Relaxed structures from a DFT study of an interstitial N2 molecule in amorphous In-Zn oxide (In:Zn = 2:1)

They can include metastable forms and reference structures, such as a clean host or a free molecule. Learned potentials proposed many of the starting structures, and made any amorphous part.

A periodic cell (In48N2O96Zn24), relaxed in r2SCAN:
170
Lattice="13.0123 0 0 0 13.0123 0 0 0 13.0123" pbc="T T T"
O 3.748 1.383 0.584
In 2.923 12.346 0.646
O 10.785 6.486 0.671
In 9.237 2.758 0.905
In 4.257 9.375 0.882
O 7.803 11.094 0.911
Zn 5.802 4.858 0.983
O 2.781 7.923 0.977
O 0.956 5.587 1.072
Zn 7.35 0.084 1.215
O 7.195 6.255 1.152
Zn 9.738 11.022 1.215
Zn 1.269 9.291 1.419
O 0.27 12.136 1.405
O 0.967 2.303 1.524
In 12.189 1.022 1.572
In 7.521 8.95 1.588
O 11.208 2.912 1.676
O 4.014 5.498 1.706
O 2.796 10.563 1.843
In 12.977 4.086 2.208
O 10.488 12.668 2.171
O 8.199 1.385 2.348
O 10.883 9.794 2.268
O 5.683 12.635 2.307
O 5.651 3.181 2.36
In 11.202 7.501 2.39
O 8.64 4.034 2.461
In 4.61 1.333 2.55
In 2.215 6.691 2.637
O 0.388 7.951 2.561
O 5.513 9.149 2.591
O 2.8 0.15 2.717
O 8.943 7.84 2.809
In 12.112 11.458 2.983
In 8.013 5.937 3.096
O 11.647 5.419 3.288
Zn 5.976 11.046 3.253
Zn 7.318 2.781 3.359
Zn 10.393 3.897 3.436
Zn 9.454 0.597 3.626
In 4.419 4.423 3.565
O 7.834 10.419 3.602
O 12.642 0.572 3.738
In 1.577 1.497 3.812
In 2.728 11.435 3.855
O 0.838 10.557 3.978
O 0.439 3.239 4.068
O 2.586 5.278 4.12
O 6.19 5.528 4.081
In 9.784 9.558 4.101
O 3.686 2.398 4.192
O 2.692 7.98 4.347
Zn 4.526 8.697 4.287
O 11.265 8.065 4.473
O 10.203 2.284 4.588
In 0.472 8.421 4.615
O 4.465 10.656 4.687
O 9.202 5.393 4.785
N 6.87 8.574 4.9
O 11.244 11.059 4.854
N 7.648 7.811 5.044
O 7.041 2.614 5.243
O 8.643 12.683 5.192
Zn 11.923 1.638 5.325
Zn 0.931 4.565 5.266
O 1.856 12.952 5.391
In 11.094 6.215 5.499
Zn 7.56 10.982 5.465
O 0.222 6.519 5.658
In 0.144 11.552 5.794
O 5.532 0.132 5.886
In 3.152 6.429 5.899
In 4.9 2.23 5.973
In 9.064 3.638 5.995
O 5.002 7.434 5.964
In 6.332 5.676 6.146
O 9.124 9.888 6.072
O 4.592 4.455 6.243
O 0.534 9.44 6.401
O 11.023 4.375 6.47
Zn 4.88 11.487 6.514
In 7.478 0.828 6.558
In 10.079 11.817 6.562
O 0.235 2.317 6.687
O 1.93 4.963 6.819
O 11.823 12.988 6.769
O 6.626 10.486 7.127
O 7.698 4.731 7.332
In 1.553 0.78 7.395
O 8.88 2.195 7.436
O 10.837 7.426 7.441
O 3.28 1.994 7.535
Zn 0.857 6.53 7.58
O 7.443 7.472 7.621
In 5.588 8.673 7.622
Zn 12.071 8.965 7.557
O 2.621 7.556 7.66
In 9.184 8.665 7.708
O 1.093 11.607 7.714
O 5.998 1.956 7.791
Zn 3.209 3.948 7.77
O 4.061 10.238 7.769
In 12.131 3.527 7.928
In 2.03 9.636 7.913
O 11.038 10.503 8.01
O 8.59 12.556 7.964
Zn 7.281 3.148 8.54
O 0.004 5.215 8.783
In 12.224 12.018 8.815
O 0.236 8.079 8.869
Zn 9.536 1.323 8.992
In 4.596 1.055 9.055
In 7.843 6.009 9.117
In 7.482 11.167 9.093
O 5.211 7.459 9.223
O 0.486 0.752 9.253
O 3.172 12.551 9.303
O 3.106 4.947 9.44
O 9.826 5.577 9.518
In 11.559 6.698 9.527
O 8.727 9.466 9.528
O 11.035 2.878 9.591
In 3.22 7.141 9.716
O 5.89 12.515 9.664
O 10.775 0.149 9.93
O 6.564 4.488 9.866
O 2.617 9.32 9.991
In 4.171 10.88 10.023
O 8.019 2.074 10.101
O 6.012 9.935 10.356
Zn 1.656 12.625 10.392
O 0.223 11.139 10.475
In 1.159 4.775 10.58
In 12.254 1.604 10.706
O 4.351 2.25 10.693
Zn 10.462 4.298 10.839
In 4.656 4.352 10.847
Zn 7.16 0.586 10.891
O 11.471 8.282 10.901
In 0.58 8.891 10.85
O 7.813 6.885 11.028
In 6.056 7.904 11.139
O 8.167 11.767 11.056
O 12.138 5.324 11.244
O 1.639 6.833 11.192
O 0.702 2.879 11.272
In 9.775 9.373 11.331
Zn 7.589 3.547 11.351
O 4.51 6.478 11.582
In 9.854 12.813 11.803
O 2.819 4.207 12.104
O 1.632 0.125 12.23
In 6.438 11.092 12.227
O 9.149 4.275 12.308
Zn 5.211 1.819 12.403
O 4.174 11.038 12.391
O 10.659 10.981 12.423
O 11.773 0.603 12.485
O 5.981 3.65 12.491
In 12.766 11.577 12.498
O 6.223 0.188 12.555
O 8.726 1.228 12.684
In 2.064 2.302 12.715
In 8.843 6.419 12.818
O 0.546 9.655 12.757
In 2.905 6.11 12.91
Zn 12.448 6.067 12.924
O 6.07 9.016 12.943
O 8.879 8.557 12.993

A periodic cell (In48N2O96Zn24), relaxed in HSE06:
170
Lattice="13.0123 0 0 0 13.0123 0 0 0 13.0123" pbc="T T T"
O 3.731 1.385 0.569
In 2.966 12.341 0.617
O 10.778 6.517 0.675
In 9.234 2.757 0.91
In 4.261 9.369 0.878
O 7.784 11.073 0.931
Zn 5.789 4.862 0.975
O 2.795 7.911 0.975
O 0.948 5.582 1.085
Zn 7.342 0.101 1.201
O 7.198 6.25 1.152
Zn 9.731 11.039 1.226
Zn 1.274 9.281 1.398
O 0.208 12.128 1.408
O 0.932 2.302 1.495
In 12.165 1.016 1.557
In 7.516 8.931 1.574
O 11.199 2.906 1.673
O 3.995 5.484 1.7
O 2.798 10.568 1.819
In 12.964 4.077 2.204
O 10.473 12.675 2.187
O 10.859 9.798 2.294
O 5.671 12.649 2.303
O 8.188 1.396 2.35
O 5.626 3.168 2.356
O 8.629 4.039 2.448
In 11.187 7.5 2.402
In 4.59 1.329 2.531
In 2.211 6.69 2.626
O 0.393 7.953 2.568
O 5.519 9.158 2.573
O 2.785 0.145 2.695
O 8.915 7.835 2.817
In 12.087 11.47 2.997
In 8.001 5.93 3.09
Zn 6 11.054 3.232
O 11.652 5.416 3.277
Zn 7.299 2.79 3.353
Zn 10.374 3.915 3.435
Zn 9.438 0.62 3.634
In 4.395 4.399 3.55
O 12.626 0.596 3.716
O 7.822 10.409 3.654
In 1.561 1.482 3.787
In 2.711 11.435 3.823
O 0.496 3.253 4.043
O 0.832 10.565 3.978
O 2.611 5.312 4.12
O 6.177 5.498 4.058
In 9.772 9.562 4.114
O 3.685 2.371 4.175
O 2.703 7.983 4.341
Zn 4.521 8.721 4.257
O 11.253 8.061 4.467
O 10.197 2.311 4.604
In 0.466 8.424 4.608
O 4.44 10.667 4.668
O 9.208 5.384 4.761
N 6.888 8.454 4.903
O 11.256 11.054 4.864
O 7.038 2.622 5.247
Zn 0.949 4.59 5.245
N 7.726 7.805 5.159
O 8.661 12.703 5.215
Zn 11.913 1.632 5.32
O 1.821 12.966 5.376
In 11.08 6.23 5.509
Zn 7.585 10.993 5.502
O 0.207 6.529 5.652
In 0.152 11.533 5.801
O 5.555 0.118 5.897
In 3.139 6.468 5.895
In 4.883 2.181 5.963
In 9.052 3.65 5.998
O 5.027 7.364 6.016
In 6.269 5.565 6.113
O 9.152 9.897 6.094
O 4.568 4.364 6.216
O 0.565 9.431 6.394
O 10.983 4.415 6.5
Zn 4.901 11.456 6.501
In 7.482 0.84 6.566
In 10.096 11.829 6.563
O 0.19 2.348 6.7
O 1.947 4.99 6.803
O 11.846 12.982 6.758
O 6.636 10.467 7.143
O 7.679 4.769 7.318
In 1.5 0.805 7.363
O 8.854 2.221 7.445
O 3.254 1.958 7.532
O 10.84 7.445 7.451
Zn 0.853 6.527 7.578
In 5.623 8.649 7.636
Zn 12.097 8.962 7.552
O 7.49 7.549 7.745
O 2.607 7.565 7.662
O 1.11 11.607 7.706
O 5.975 1.95 7.784
Zn 3.194 3.93 7.753
In 9.219 8.708 7.75
O 4.082 10.21 7.767
In 12.099 3.56 7.932
In 2.056 9.647 7.906
O 11.081 10.519 7.983
O 8.598 12.558 7.955
Zn 7.249 3.151 8.54
O 0.009 5.211 8.79
In 12.236 12.018 8.813
O 0.23 8.069 8.884
In 4.586 1.032 9.045
Zn 9.523 1.345 9.002
In 7.867 6.015 9.122
In 7.504 11.178 9.105
O 0.493 0.734 9.242
O 5.174 7.507 9.257
O 3.108 4.94 9.433
O 3.207 12.513 9.368
O 9.844 5.599 9.537
In 11.578 6.701 9.54
O 11.048 2.883 9.598
O 8.812 9.545 9.559
O 5.907 12.513 9.627
In 3.205 7.135 9.71
O 10.781 0.159 9.916
O 6.569 4.509 9.852
O 2.611 9.326 9.98
In 4.205 10.846 10.012
O 8.009 2.084 10.113
O 6.041 9.941 10.379
Zn 1.655 12.606 10.391
O 0.204 11.141 10.479
In 1.169 4.767 10.581
In 12.266 1.598 10.685
O 4.397 2.259 10.654
In 4.656 4.353 10.835
In 0.588 8.902 10.841
Zn 7.144 0.582 10.874
Zn 10.477 4.311 10.851
O 11.493 8.273 10.917
O 7.802 6.872 11.04
In 6.054 7.891 11.149
O 8.158 11.803 11.067
O 0.726 2.857 11.231
O 1.654 6.824 11.186
Zn 7.581 3.568 11.347
O 12.163 5.319 11.253
In 9.813 9.364 11.364
O 4.513 6.457 11.588
In 9.862 12.823 11.781
O 2.807 4.194 12.1
O 1.639 0.101 12.242
In 6.451 11.093 12.236
O 9.149 4.277 12.314
Zn 5.195 1.829 12.39
O 4.202 11.024 12.406
O 10.649 10.999 12.43
O 6.215 0.195 12.547
O 11.782 0.606 12.459
O 5.969 3.661 12.478
In 12.763 11.576 12.501
O 8.756 1.214 12.71
In 2.038 2.293 12.716
O 0.548 9.658 12.74
In 8.835 6.416 12.822
In 2.908 6.094 12.904
Zn 12.441 6.085 12.93
O 6.064 9.002 12.94
O 8.872 8.547 12.986
